Relaxed surfaces of GeSi5Ni3 (P4/nmm)

Miller indices refer to the conventional cell with roughly a = 3.8 Å, c = 16.3 Å. A slab's termination, or an adsorbate's site, needn't be the most stable one. Unless it was free, the lattice is the bulk crystal's, which may come from another functional.

A (001) slab (2 Ge, 6 Ni and 10 Si atoms), relaxed in RPBE with the first 9 atoms held:
18
Lattice="3.91 0 0 0 3.91 0 0 0 28.9961" pbc="T T F"
Si 0 0 10.996
Si 1.955 1.955 10.996
Ni 0 1.955 12.348
Si 0 0 13.684
Si 1.955 1.955 13.684
Ni 1.955 0 15.02
Si 0 0 16.372
Si 1.955 1.955 16.372
Ni 0 1.955 17.687
Ni 0 1.955 7.152
Si 0 0 8.269
Si 1.955 1.955 8.269
Ni 1.955 0 9.725
Si 0 0 19.044
Si 1.955 1.955 19.044
Ni 1.955 0 20.255
Ge 0 0 21.945
Ge 1.955 1.955 21.945

A (001) slab with CO added as an adsorbate (1 C, 4 Ge, 12 Ni, 1 O and 20 Si atoms), relaxed in RPBE with the first 28 atoms held:
38
Lattice="3.91 3.91 0 -3.91 3.91 0 0 0 28.9961" pbc="T T F"
Ge 0 0 5.801
Ge -1.955 1.955 5.801
Ge 1.955 1.955 5.801
Ge 0 3.91 5.801
Ni -1.955 3.91 7.491
Ni 1.955 3.91 7.491
Si 0 0 8.702
Si -1.955 1.955 8.702
Si 1.955 1.955 8.702
Si 0 3.91 8.702
Ni 0 1.955 10.059
Ni 0 5.865 10.059
Si 0 0 11.374
Si -1.955 1.955 11.374
Si 1.955 1.955 11.374
Si 0 3.91 11.374
Ni -1.955 3.91 12.726
Ni 1.955 3.91 12.726
Si 0 0 14.062
Si -1.955 1.955 14.062
Si 1.955 1.955 14.062
Si 0 3.91 14.062
Ni 0 1.955 15.398
Ni 0 5.865 15.398
Si 0 0 16.75
Si -1.955 1.955 16.75
Si 1.955 1.955 16.75
Si 0 3.91 16.75
Ni -1.955 3.91 18.014
Ni 1.955 3.91 18.014
Si 0 3.937 19.462
Si -1.928 5.865 19.462
Si 1.928 5.865 19.462
Si 0 7.793 19.462
Ni 0 1.955 20.562
Ni 0 5.865 20.723
C 0.002 5.87 22.546
O 0.004 5.874 23.702
